Relaxed structures: Mg2Sc3Ni3

One point defect at a time was put into Mg2Sc3Ni3: Mg vacancy; Sc-on-Mg antisite. The perfect cell has 32 atoms. Its lattice was held, and the atoms relaxed.

Mg2Sc3Ni3 (P63/mcm), relaxed in r2SCAN+rVV10:
{"group": "P6_3/mcm", "cell": {"a": 7.663, "c": 5.363}, "sites": [["Mg", "4d", "1/3", "2/3", 0], ["Ni", "6g", 0, 0.39, 0.75], ["Sc", "6g", 0, 0.2652, 0.25]]}

A neutral Mg vacancy in Mg2Sc3Ni3 (P63/mcm), 32-atom cell, relaxed in r2SCAN:
{"group": "P312", "cell": {"a": 7.688, "c": 10.767}, "sites": [["Mg", "1d", "1/3", "2/3", 0.5], ["Mg", "1e", "2/3", "1/3", 0], ["Mg", "1f", "2/3", "1/3", 0.5], ["Mg", "2h", "1/3", "2/3", 0.2299], ["Mg", "2i", "2/3", "1/3", 0.2504], ["Ni", "6l", 0.003, 0.3913, 0.3631], ["Ni", "6l", 0.3871, 0.0102, 0.866], ["Sc", "6l", 0.0017, 0.2696, 0.1189], ["Sc", "6l", 0.2665, 0.0005, 0.6251]]}

A neutral Mg vacancy in Mg2Sc3Ni3 (P63/mcm), 32-atom cell, relaxed in PBEsol:
{"group": "P312", "cell": {"a": 7.631, "c": 10.663}, "sites": [["Mg", "1d", "1/3", "2/3", 0.5], ["Mg", "1e", "2/3", "1/3", 0], ["Mg", "1f", "2/3", "1/3", 0.5], ["Mg", "2h", "1/3", "2/3", 0.2271], ["Mg", "2i", "2/3", "1/3", 0.2492], ["Ni", "6l", 0.0026, 0.3906, 0.3688], ["Ni", "6l", 0.3898, 0.0053, 0.8797], ["Sc", "6l", 0.2635, 0.0006, 0.1225], ["Sc", "6l", 0.2658, 0.0001, 0.6271]]}

A neutral Mg vacancy in Mg2Sc3Ni3 (P63/mcm), 32-atom cell, relaxed in r2SCAN+rVV10:
{"group": "P312", "cell": {"a": 7.663, "c": 10.726}, "sites": [["Mg", "1d", "1/3", "2/3", 0.5], ["Mg", "1e", "2/3", "1/3", 0], ["Mg", "1f", "2/3", "1/3", 0.5], ["Mg", "2h", "1/3", "2/3", 0.2294], ["Mg", "2i", "2/3", "1/3", 0.2502], ["Ni", "6l", 0.0031, 0.3921, 0.3643], ["Ni", "6l", 0.3885, 0.0095, 0.8683], ["Sc", "6l", 0.0014, 0.268, 0.1195], ["Sc", "6l", 0.2658, 0.0005, 0.6253]]}

A neutral Sc-on-Mg antisite in Mg2Sc3Ni3 (P63/mcm), 32-atom cell, relaxed in r2SCAN:
{"group": "P312", "cell": {"a": 7.688, "c": 10.767}, "sites": [["Mg", "1d", "1/3", "2/3", 0.5], ["Mg", "1e", "2/3", "1/3", 0], ["Mg", "1f", "2/3", "1/3", 0.5], ["Mg", "2h", "1/3", "2/3", 0.2547], ["Mg", "2i", "2/3", "1/3", 0.2505], ["Ni", "6l", 0.0047, 0.3964, 0.8787], ["Ni", "6l", 0.3886, 0.0016, 0.375], ["Sc", "1c", "1/3", "2/3", 0], ["Sc", "6l", 0.0009, 0.267, 0.624], ["Sc", "6l", 0.2637, 0.0029, 0.1274]]}

A neutral Sc-on-Mg antisite in Mg2Sc3Ni3 (P63/mcm), 32-atom cell, relaxed in PBEsol:
{"group": "P312", "cell": {"a": 7.631, "c": 10.663}, "sites": [["Mg", "1d", "1/3", "2/3", 0.5], ["Mg", "1e", "2/3", "1/3", 0], ["Mg", "1f", "2/3", "1/3", 0.5], ["Mg", "2h", "1/3", "2/3", 0.2544], ["Mg", "2i", "2/3", "1/3", 0.2503], ["Ni", "6l", 0.0049, 0.3982, 0.8793], ["Ni", "6l", 0.3901, 0.0014, 0.3747], ["Sc", "1c", "1/3", "2/3", 0], ["Sc", "6l", 0.0007, 0.2637, 0.6241], ["Sc", "6l", 0.2599, 0.0027, 0.1272]]}

A neutral Sc-on-Mg antisite in Mg2Sc3Ni3 (P63/mcm), 32-atom cell, relaxed in r2SCAN+rVV10:
{"group": "P312", "cell": {"a": 7.663, "c": 10.726}, "sites": [["Mg", "1d", "1/3", "2/3", 0.5], ["Mg", "1e", "2/3", "1/3", 0], ["Mg", "1f", "2/3", "1/3", 0.5], ["Mg", "2h", "1/3", "2/3", 0.2546], ["Mg", "2i", "2/3", "1/3", 0.2504], ["Ni", "6l", 0.0046, 0.3973, 0.8784], ["Ni", "6l", 0.3898, 0.0017, 0.3747], ["Sc", "1c", "1/3", "2/3", 0], ["Sc", "6l", 0.0009, 0.2657, 0.624], ["Sc", "6l", 0.2623, 0.0029, 0.1273]]}
